Relaxed point defects in Be3Te2I2 (I-42d)

Each is one defect in a periodic cell, named by the atoms that it adds and removes. Nearby atoms may have rearranged, and its site needn't be the most stable one. Unless it was free, the lattice is the bulk crystal's, which may come from another functional.

Li in place of one Be atom (Be23I16LiTe16, charge -1), loosely relaxed in r2SCAN+rVV10:
56
Lattice="-11.3307 0 0 0 -11.3307 0 -5.6654 -5.6654 11.276" pbc="T T T"
Te -5.59 -8.466 0.013
Te -8.471 -5.679 0.019
Te -2.841 -5.619 0.017
I -0.028 -2.884 0.02
Te -5.717 -2.83 0.003
Be -4.244 -9.925 1.412
Be -7.024 -7.083 1.431
Be -1.37 -7.05 1.355
Be -9.942 -4.291 1.365
Be -4.289 -4.218 1.432
Be -7.105 -1.397 1.415
I -11.333 -11.325 2.842
Te -5.678 -11.314 2.809
I -8.428 -8.483 2.811
Te -2.759 -8.533 2.775
I -11.312 -5.672 2.783
Te -5.657 -5.653 2.831
Te -8.579 -2.83 2.807
I -2.919 -2.831 2.847
Be -4.336 -12.763 4.23
Be -7.045 -9.882 4.218
Be -4.202 -7.106 4.203
Be -7.088 -4.215 4.232
Be -9.94 -12.702 4.267
Be -12.737 -9.968 4.272
I -14.052 -5.836 5.505
I -11.344 -14.117 5.636
Te -5.756 -14.11 5.615
Te -2.848 -11.38 5.638
Te -8.505 -11.273 5.621
I -11.303 -8.559 5.617
Te -5.628 -8.5 5.634
I -8.475 -5.635 5.646
Be -7.103 -12.692 7.02
Be -4.232 -9.944 7.047
Be -7.051 -7.063 7.035
Li -4.252 -4.421 7.02
Be -12.741 -12.744 7.094
Be -9.927 -9.924 7.052
Te -5.659 -11.325 8.448
Te -8.53 -8.466 8.439
Te -14.105 -14.157 8.518
I -8.49 -14.078 8.451
Te -11.325 -11.32 8.465
I -14.173 -8.561 8.463
I -11.329 -5.641 8.495
I -5.787 -5.805 8.556
Be -12.681 -15.532 9.922
Be -15.537 -12.729 9.866
Be -9.876 -12.699 9.854
Be -12.767 -9.937 9.854
Be -7.084 -9.917 9.852
Be -9.968 -7.066 9.893
I -14.12 -16.981 11.252
I -16.964 -14.133 11.261
I -8.561 -5.664 11.271
